Relaxed structures from a DFT study of an interstitial N2 molecule in amorphous Ga-Zn oxide (Ga:Zn = 1:1)

They can include metastable forms and reference structures, such as a clean host or a free molecule. Learned potentials proposed many of the starting structures, and made any amorphous part.

A periodic cell (Ga36N2O90Zn36), relaxed in r2SCAN:
164
Lattice="12.6629 0 0 0 12.6629 0 0 0 12.6629" pbc="T T T"
Zn 4.079 6.533 0.029
Ga 1.262 5.175 0.07
O 12.014 12.057 0.085
O 0.894 6.968 0.167
O 9.236 0.932 0.348
Ga 0.551 10.663 0.33
Zn 2.413 0.498 0.386
O 6.534 1.575 0.374
O 3.531 2.08 0.441
Zn 7.647 12.493 0.389
Ga 3.584 9.947 0.465
O 2.28 11.23 0.574
Ga 10.796 0.435 1.103
Ga 12.263 7.874 1.086
O 11.929 1.914 1.285
O 7.899 3.821 1.31
O 0.38 4.189 1.419
O 8.802 6.368 1.397
Ga 6.925 6.283 1.502
Ga 7.62 9.489 1.525
Ga 9.502 4.598 1.632
O 0.422 9.421 1.677
O 7.041 11.207 1.685
O 4.04 6.488 2.037
O 6.481 8.098 1.995
O 3.746 9.332 2.148
O 1.823 0.974 2.192
Zn 6.777 2.555 2.207
Ga 3.698 2.271 2.264
O 5.083 3.452 2.398
O 11.517 6.897 2.396
Ga 0.72 2.521 2.458
O 9.204 9.169 2.507
O 10.159 12.154 2.561
O 4.421 0.578 2.846
Ga 4.823 7.989 2.8
N 0.266 11.822 2.851
O 2.427 3.372 3.038
O 10.531 4.215 3.05
Zn 12.239 5.205 3.039
Zn 9.749 7.322 3.032
Zn 1.892 9.383 2.968
Ga 4.471 5.016 3.112
O 6.323 5.647 3.145
Zn 6.116 12.228 3.113
Ga 2.793 0.008 3.473
O 7.288 1.192 3.542
Ga 9.97 10.514 3.482
N 12.384 12.32 3.659
Zn 9.066 0.455 3.892
O 2.56 10.916 3.988
O 0.059 2.585 4.205
O 8.842 6.396 4.397
O 1.34 8.186 4.375
Ga 7.451 5.281 4.572
O 4.781 8.27 4.616
O 11.357 10.005 4.591
O 5.956 11.007 4.588
Zn 10.05 3.361 4.722
O 3.693 5.337 4.736
O 8.829 11.315 4.691
O 8.044 3.562 4.756
O 0.618 5.334 4.789
Zn 1.702 3.585 4.854
Zn 4.258 10.235 4.869
O 2.358 0.686 5.114
Zn 2.267 6.611 5.067
Ga 12.398 8.571 5.136
Ga 6.949 2.135 5.192
O 10.217 1.389 5.312
Zn 12.294 1.173 5.367
O 5.258 2.676 5.421
O 11.149 7.257 5.382
Ga 7.438 10.55 5.594
O 7.672 8.693 5.765
Zn 1.826 11.557 5.804
Ga 6.07 7.728 5.855
Zn 3.84 1.5 6.011
Ga 11.955 5.71 6.022
O 6.501 5.932 6.037
Zn 9.217 7.46 5.956
Zn 4.442 4.33 6.217
O 10.768 4.333 6.275
O 0.108 12.235 6.368
O 7.6 0.932 6.459
O 2.665 3.186 6.477
Zn 11.384 10.802 6.451
O 3.247 10.465 6.562
Ga 9.413 0.687 6.864
O 12.537 9.205 6.941
O 2.454 7.076 6.983
O 4.623 0.179 7.162
O 7.142 11.021 7.339
O 9.988 11.671 7.348
Zn 3.326 8.706 7.398
O 5.322 8.231 7.462
Ga 6.364 0.013 7.719
O 9.299 6.592 7.744
O 8.27 3.835 7.848
Ga 9.804 4.779 7.769
O 12.207 6.179 7.792
Zn 6.846 5.097 7.865
O 5.064 4.344 8.009
O 0.261 2.134 8.1
Ga 1.835 3.065 8.088
Ga 3.74 11.394 8.14
Zn 0.565 0.15 8.161
Ga 12.407 7.959 8.283
Zn 6.538 9.559 8.531
O 9.723 1.344 8.614
Ga 2.269 6.363 8.633
O 2.381 12.48 8.764
Zn 5.157 2.684 8.949
O 1.621 4.672 8.935
O 6.517 1.329 9.045
Zn 5.253 6.9 8.957
Zn 8.121 2.383 9.137
O 3.102 9.715 9.083
O 5.358 11.266 9.121
Zn 11.339 2.292 9.236
Zn 10.224 11.93 9.236
Ga 9.347 7.553 9.306
O 3.13 2.559 9.37
O 10.704 4.311 9.401
O 11.027 8.427 9.442
Zn 12.53 5.146 9.617
O 6.887 6.078 9.631
O 0.99 7.383 9.568
O 8.121 8.852 9.566
O 12.088 12.316 9.586
O 3.668 6.293 9.793
Ga 2.823 0.914 10.139
O 5.63 8.521 10.111
Zn 3.413 4.409 10.455
Ga 4.082 9.284 10.525
O 10.1 10.828 10.796
Ga 5.59 11.887 10.823
O 5.189 3.468 10.911
O 8.198 3.547 10.854
Ga 9.663 4.681 10.928
O 9.364 6.49 10.875
O 4.443 0.646 11.022
Zn 6.566 4.789 11.033
Ga 11.321 9.5 10.971
Zn 8.302 10.208 10.995
Zn 6.964 7.613 11.124
Ga 12.406 0.386 11.194
O 11.476 1.977 11.179
Zn 1.442 8.072 11.301
O 7.318 11.822 11.261
O 1.508 0.843 11.389
O 0.167 4.436 11.432
O 0.443 9.788 11.361
O 4.658 10.583 11.795
O 3.285 8.387 12.023
Ga 5.043 2.083 12.11
O 2.99 5.028 12.25
O 7.96 8.854 12.443
Zn 8.296 2.51 12.504
Ga 11.895 3.218 12.545
O 6.143 6.204 12.472
O 11.014 8.478 12.512
O 10.318 4.25 12.626
Zn 9.41 7.503 12.585

A periodic cell (Ga36N2O90Zn36), relaxed in HSE06:
164
Lattice="12.6629 0 0 0 12.6629 0 0 0 12.6629" pbc="T T T"
Zn 4.081 6.531 0.038
Ga 1.261 5.17 0.074
O 12.018 12.057 0.084
O 0.893 6.961 0.163
O 9.247 0.905 0.324
Ga 0.548 10.658 0.32
Zn 2.414 0.496 0.388
O 6.535 1.576 0.369
Zn 7.64 12.492 0.376
O 3.548 2.068 0.451
Ga 3.571 9.942 0.454
O 2.274 11.222 0.556
Ga 10.796 0.429 1.102
Ga 12.268 7.87 1.079
O 11.92 1.913 1.285
O 7.933 3.781 1.313
O 0.386 4.176 1.418
O 8.799 6.36 1.395
Ga 6.926 6.32 1.502
Ga 7.632 9.499 1.525
Ga 9.505 4.596 1.63
O 0.431 9.412 1.659
O 7.049 11.211 1.687
O 4.074 6.499 2.042
O 6.488 8.118 2.003
O 3.739 9.327 2.133
O 1.797 0.944 2.183
Zn 6.771 2.559 2.202
Ga 3.707 2.279 2.265
O 5.08 3.464 2.411
O 11.522 6.896 2.386
Ga 0.715 2.496 2.461
O 9.211 9.18 2.506
O 10.167 12.159 2.568
O 4.412 0.585 2.84
Ga 4.83 8.013 2.799
N 0.236 11.785 2.857
O 2.41 3.331 3.037
Zn 12.239 5.201 3.031
Zn 9.757 7.324 3.023
Zn 1.888 9.378 2.971
O 10.525 4.227 3.055
Ga 4.506 5.038 3.12
O 6.35 5.645 3.134
Zn 6.115 12.235 3.114
Ga 2.788 0.011 3.459
O 7.29 1.2 3.548
Ga 9.971 10.52 3.484
N 12.407 12.308 3.671
Zn 9.064 0.451 3.899
O 2.566 10.92 3.976
O 0.054 2.568 4.203
O 8.841 6.419 4.396
O 1.329 8.187 4.379
Ga 7.464 5.296 4.573
O 4.8 8.286 4.61
O 11.352 10.005 4.594
O 5.955 11.024 4.597
Zn 10.042 3.374 4.731
O 3.697 5.339 4.725
O 8.824 11.312 4.688
Zn 1.689 3.569 4.848
O 8.038 3.575 4.766
O 0.612 5.327 4.794
Zn 4.26 10.246 4.873
O 2.372 0.681 5.101
Zn 2.253 6.602 5.076
Ga 12.392 8.575 5.143
Ga 6.954 2.141 5.191
O 10.207 1.393 5.323
Zn 12.271 1.178 5.388
O 5.263 2.665 5.419
O 11.151 7.26 5.386
Ga 7.434 10.56 5.598
O 7.667 8.707 5.78
Zn 1.835 11.566 5.792
Ga 6.074 7.738 5.859
Zn 3.846 1.49 6.005
Ga 11.951 5.715 6.021
O 6.516 5.951 6.03
Zn 9.213 7.464 5.964
Zn 4.43 4.308 6.208
O 10.764 4.345 6.28
O 0.118 12.237 6.375
O 7.601 0.941 6.46
O 2.656 3.177 6.474
Zn 11.392 10.809 6.452
O 3.248 10.473 6.564
Ga 9.407 0.685 6.871
O 12.523 9.198 6.947
O 2.453 7.081 6.985
O 4.621 0.182 7.175
O 7.137 11.035 7.34
O 9.993 11.677 7.348
Zn 3.326 8.712 7.399
O 5.32 8.23 7.461
Ga 6.362 0.024 7.715
Ga 9.812 4.786 7.777
O 12.209 6.181 7.785
O 9.307 6.595 7.751
O 8.281 3.847 7.861
Zn 6.847 5.093 7.856
O 5.073 4.337 7.993
O 0.265 2.133 8.1
Ga 1.834 3.063 8.087
Ga 3.737 11.395 8.142
Zn 0.571 0.15 8.17
Ga 12.396 7.953 8.283
Zn 6.534 9.559 8.526
O 9.724 1.346 8.612
Ga 2.252 6.357 8.623
O 2.387 12.482 8.772
O 1.607 4.67 8.917
O 6.519 1.337 9.033
Zn 5.152 2.69 8.956
Zn 5.242 6.902 8.964
Zn 8.126 2.386 9.136
O 3.1 9.718 9.083
O 5.348 11.258 9.122
Zn 11.344 2.283 9.241
Zn 10.233 11.937 9.237
Ga 9.34 7.55 9.311
O 3.123 2.562 9.373
O 10.706 4.316 9.407
O 11.021 8.412 9.448
Zn 12.531 5.146 9.624
O 6.87 6.072 9.627
O 0.98 7.378 9.561
O 8.112 8.842 9.571
O 12.085 12.345 9.596
O 3.652 6.282 9.773
Ga 2.826 0.918 10.14
O 5.62 8.52 10.113
Zn 3.415 4.413 10.461
Ga 4.08 9.293 10.521
O 10.101 10.809 10.78
Ga 5.58 11.88 10.818
O 5.188 3.469 10.919
O 8.207 3.546 10.862
Ga 9.666 4.678 10.931
O 9.348 6.482 10.873
O 4.448 0.649 11.015
Zn 6.573 4.787 11.036
Ga 11.316 9.486 10.97
Zn 8.304 10.202 11
Zn 6.96 7.614 11.113
Ga 12.415 0.396 11.205
O 11.494 1.987 11.186
Zn 1.436 8.066 11.296
O 7.302 11.804 11.261
O 1.517 0.841 11.389
O 0.17 4.437 11.44
O 0.43 9.78 11.36
O 4.644 10.585 11.792
O 3.28 8.391 12.011
Ga 5.047 2.078 12.107
O 2.986 5.035 12.254
O 7.963 8.85 12.45
Zn 8.31 2.494 12.507
O 6.151 6.21 12.478
O 11.018 8.463 12.507
Ga 11.898 3.224 12.553
O 10.328 4.26 12.626
Zn 9.409 7.497 12.581
